Relaxed surfaces of HfAl4C4 (P-3m1)

Miller indices refer to the conventional cell with roughly a = 3.3 Å, c = 21.9 Å. A slab's termination, or an adsorbate's site, needn't be the most stable one. Unless it was free, the lattice is the bulk crystal's, which may come from another functional.

A (0001) slab with Al4C3 beyond the crystal's formula (Al12C11Hf2), relaxed in r2SCAN:
25
Lattice="3.3233 0 0 -1.6617 2.8781 0 0 0 43.4209" pbc="T T F"
Al 0 0 7.582
C 1.662 0.959 7.808
Al 1.662 0.959 9.748
C 0 0 10.746
Al 0 1.919 11.743
C 0 1.919 13.657
Al 0 0 14.008
Al 0 1.919 15.842
C 0 0 16.161
Al 0 0 18.094
C 0 1.919 19.005
Hf 1.662 0.959 20.378
C 0 0 21.71
Hf 0 1.919 23.043
C 1.662 0.959 24.416
Al 0 0 25.326
C 0 0 27.26
Al 1.662 0.959 27.579
Al 0 0 29.413
C 1.662 0.959 29.764
Al 1.662 0.959 31.678
C 0 0 32.675
Al 0 1.919 33.673
C 0 1.919 35.613
Al 0 0 35.839

A (0001) slab with CHf beyond the crystal's formula (Al12C13Hf4), relaxed in r2SCAN:
29
Lattice="3.3233 0 0 -1.6617 2.8781 0 0 0 48.6435" pbc="T T F"
Al 0 1.919 7.571
C 0 0 7.781
Al 0 0 9.739
C 0 1.919 10.654
Hf 1.662 0.959 12.027
C 0 0 13.358
Hf 0 1.919 14.691
C 1.662 0.959 16.063
Al 0 0 16.974
C 0 0 18.907
Al 1.662 0.959 19.228
Al 0 0 21.06
C 1.662 0.959 21.411
Al 1.662 0.959 23.327
C 0 0 24.322
Al 0 1.919 25.317
C 0 1.919 27.232
Al 0 0 27.583
Al 0 1.919 29.415
C 0 0 29.736
Al 0 0 31.67
C 0 1.919 32.58
Hf 1.662 0.959 33.953
C 0 0 35.285
Hf 0 1.919 36.617
C 1.662 0.959 37.99
Al 0 0 38.905
C 0 0 40.863
Al 1.662 0.959 41.072

A (0001) slab with Al2C3Hf2 beyond the crystal's formula (Al10C11Hf4), relaxed in r2SCAN:
25
Lattice="3.3233 0 0 -1.6617 2.8781 0 0 0 44.1356" pbc="T T F"
Al 0 0 7.62
C 0 1.919 8.247
Hf 1.662 0.959 9.85
C 0 0 11.083
Hf 0 1.919 12.436
C 1.662 0.959 13.812
Al 0 0 14.718
C 0 0 16.651
Al 1.662 0.959 16.971
Al 0 0 18.805
C 1.662 0.959 19.156
Al 1.662 0.959 21.072
C 0 0 22.068
Al 0 1.919 23.063
C 0 1.919 24.979
Al 0 0 25.331
Al 0 1.919 27.164
C 0 0 27.484
Al 0 0 29.418
C 0 1.919 30.323
Hf 1.662 0.959 31.7
C 0 0 33.053
Hf 0 1.919 34.286
C 1.662 0.959 35.889
Al 0 0 36.515
